Relaxed surfaces of Hf2Al3C4 (P63/mmc)

Miller indices refer to the conventional cell with roughly a = 3.3 Å, c = 22.0 Å. A slab's termination, or an adsorbate's site, needn't be the most stable one. Unless it was free, the lattice is the bulk crystal's, which may come from another functional.

A (0001) slab with AlC beyond the crystal's formula (Al7C9Hf4), relaxed in r2SCAN:
20
Lattice="3.3243 0 0 -1.6621 2.8789 0 0 0 37.0552" pbc="T T F"
Al 1.662 0.96 7.218
C 0 0 7.428
Al 0 0 9.382
C 1.662 0.96 10.299
Hf 0 1.919 11.667
C 0 0 13.026
Hf 1.662 0.96 14.278
C 0 1.919 15.815
Al 0 0 16.515
C 0 0 18.528
Al 0 1.919 18.528
Al 0 0 20.54
C 0 1.919 21.24
Hf 1.662 0.96 22.777
C 0 0 24.03
Hf 0 1.919 25.388
C 1.662 0.96 26.756
Al 0 0 27.673
C 0 0 29.627
Al 1.662 0.96 29.837

A (0001) slab with Al2C3Hf2 beyond the crystal's formula (Al8C11Hf6), relaxed in r2SCAN:
25
Lattice="3.3243 0 0 -1.6621 2.8789 0 0 0 44.0604" pbc="T T F"
Al 0 0 7.539
C 1.662 0.96 8.127
Hf 0 1.919 9.76
C 0 0 11.008
Hf 1.662 0.96 12.262
C 0 1.919 13.83
Al 0 0 14.484
Al 0 1.919 16.438
C 0 0 16.506
Al 0 0 18.507
C 0 1.919 19.241
Hf 1.662 0.96 20.745
C 0 0 22.03
Hf 0 1.919 23.316
C 1.662 0.96 24.819
Al 0 0 25.554
C 0 0 27.554
Al 1.662 0.96 27.623
Al 0 0 29.576
C 1.662 0.96 30.23
Hf 0 1.919 31.798
C 0 0 33.052
Hf 1.662 0.96 34.301
C 0 1.919 35.933
Al 0 0 36.521

A (0001) slab with Al3C beyond the crystal's formula (Al9C9Hf4), relaxed in r2SCAN:
22
Lattice="3.3243 0 0 -1.6621 2.8789 0 0 0 41.0776" pbc="T T F"
Al 0 0 7.373
Al 1.662 0.96 9.438
C 0 0 9.481
Al 0 0 11.497
C 1.662 0.96 12.237
Hf 0 1.919 13.741
C 0 0 15.027
Hf 1.662 0.96 16.3
C 0 1.919 17.832
Al 0 0 18.528
C 0 0 20.539
Al 0 1.919 20.539
Al 0 0 22.55
C 0 1.919 23.246
Hf 1.662 0.96 24.777
C 0 0 26.051
Hf 0 1.919 27.337
C 1.662 0.96 28.84
Al 0 0 29.581
C 0 0 31.596
Al 1.662 0.96 31.64
Al 0 0 33.704
